Relaxed point defects in Sb2Te2Se (R-3m)

Each is one defect in a periodic cell, named by the atoms that it adds and removes. Nearby atoms may have rearranged, and its site needn't be the most stable one. Unless it was free, the lattice is the bulk crystal's, which may come from another functional.

Zn in place of one Sb atom (Sb19Se10Te20Zn, charge -1), relaxed in r2SCAN+rVV10:
50
Lattice="10.4982 -3.6367 0 -4.1993 2.4245 -10.1665 0 14.5467 0" pbc="T T T"
Se 4.103 2.356 -10.131
Se 2.118 13.576 -10.06
Sb 6.288 1.175 -8.359
Sb 0.031 4.782 -8.422
Sb 4.178 4.797 -8.374
Sb -2.074 8.467 -8.379
Sb 2.113 8.48 -8.393
Sb 6.328 8.457 -8.406
Sb 4.242 12.119 -8.376
Sb 0.05 12.163 -8.407
Sb -2.021 15.729 -8.404
Zn 2.255 1.016 -8.284
Te 2.079 3.395 -6.876
Te 0.072 14.567 -6.767
Te 4.197 -0.012 -6.688
Te -2.089 3.625 -6.656
Te 0.002 7.246 -6.662
Te 4.173 7.248 -6.659
Te -2.091 10.92 -6.667
Te 2.096 10.927 -6.653
Te 6.318 10.892 -6.676
Te 6.287 3.639 -6.635
Te 6.316 -1.202 -3.541
Te 4.228 2.443 -3.521
Te 8.413 2.428 -3.515
Te 0.01 2.469 -3.531
Te 2.104 6.044 -3.495
Te 6.315 6.08 -3.51
Te 0.03 9.699 -3.525
Te 4.229 9.701 -3.519
Te 8.434 9.731 -3.531
Te 2.115 13.349 -3.539
Sb 8.409 -2.382 -1.754
Sb 2.131 1.212 -1.762
Sb 6.29 1.202 -1.77
Sb -0.04 4.821 -1.762
Sb 8.411 4.846 -1.761
Sb 2.093 8.476 -1.772
Sb 6.329 8.476 -1.816
Sb 0.005 12.146 -1.807
Sb 4.22 12.148 -1.784
Sb 4.174 4.85 -1.744
Se 4.191 0.009 -0.056
Se 0.008 0.019 -0.019
Se 2.101 3.637 -0.012
Se 6.318 3.643 -0.004
Se -0.001 7.277 -0.014
Se 4.205 7.26 -0.002
Se 8.401 7.267 -0.014
Se 2.109 10.918 -0.006

Zn in place of one Sb atom (Sb19Se10Te20Zn, charge +1), loosely relaxed in r2SCAN+rVV10:
50
Lattice="10.4982 -3.6367 0 -4.1993 2.4245 -10.1665 0 14.5467 0" pbc="T T T"
Se 2.819 2.137 -9.725
Sb -2.123 8.482 -8.451
Sb 2.118 8.511 -8.462
Sb 6.317 8.453 -8.469
Sb -2.017 15.709 -8.477
Sb 0.053 4.926 -8.367
Sb 0.036 12.12 -8.372
Sb 4.229 12.137 -8.421
Sb 6.287 1.19 -8.299
Sb 4.073 4.765 -8.267
Zn 2.219 1.3 -7.442
Te 6.36 10.894 -6.762
Te -2.113 3.662 -6.72
Te 4.211 7.243 -6.697
Te -0.018 7.342 -6.699
Te -2.108 10.919 -6.706
Te 2.125 10.91 -6.681
Te 0.023 14.554 -6.723
Te 4.292 -0.06 -6.558
Te 6.303 3.643 -6.629
Te 2.015 3.784 -6.437
Te 8.537 2.446 -3.651
Te 6.378 -1.258 -3.587
Te 4.198 2.46 -3.627
Te 6.34 6.02 -3.601
Te 4.213 9.648 -3.604
Te 2.131 13.355 -3.55
Te 0.087 2.367 -3.481
Te 2.1 6.116 -3.471
Te 0.032 9.751 -3.539
Te 8.432 9.809 -3.458
Sb 6.311 1.307 -2.055
Sb 0.04 4.895 -1.85
Sb 8.404 4.889 -1.858
Sb 4.239 12.063 -1.882
Sb 2.164 1.241 -1.814
Sb 4.268 4.883 -1.759
Sb 2.065 8.535 -1.782
Sb 6.301 8.495 -1.797
Sb 0.034 12.188 -1.776
Sb 8.292 -2.447 -1.665
Se 6.323 3.65 -0.06
Se 6.317 10.799 -0.146
Se 4.559 -0.064 -0.006
Se 0.027 0.004 -0.002
Se 2.158 3.622 -0.017
Se -0.018 7.264 -0.047
Se 4.225 7.254 -0.025
Se 8.396 7.276 -0.041
Se 2.143 10.935 -0.037
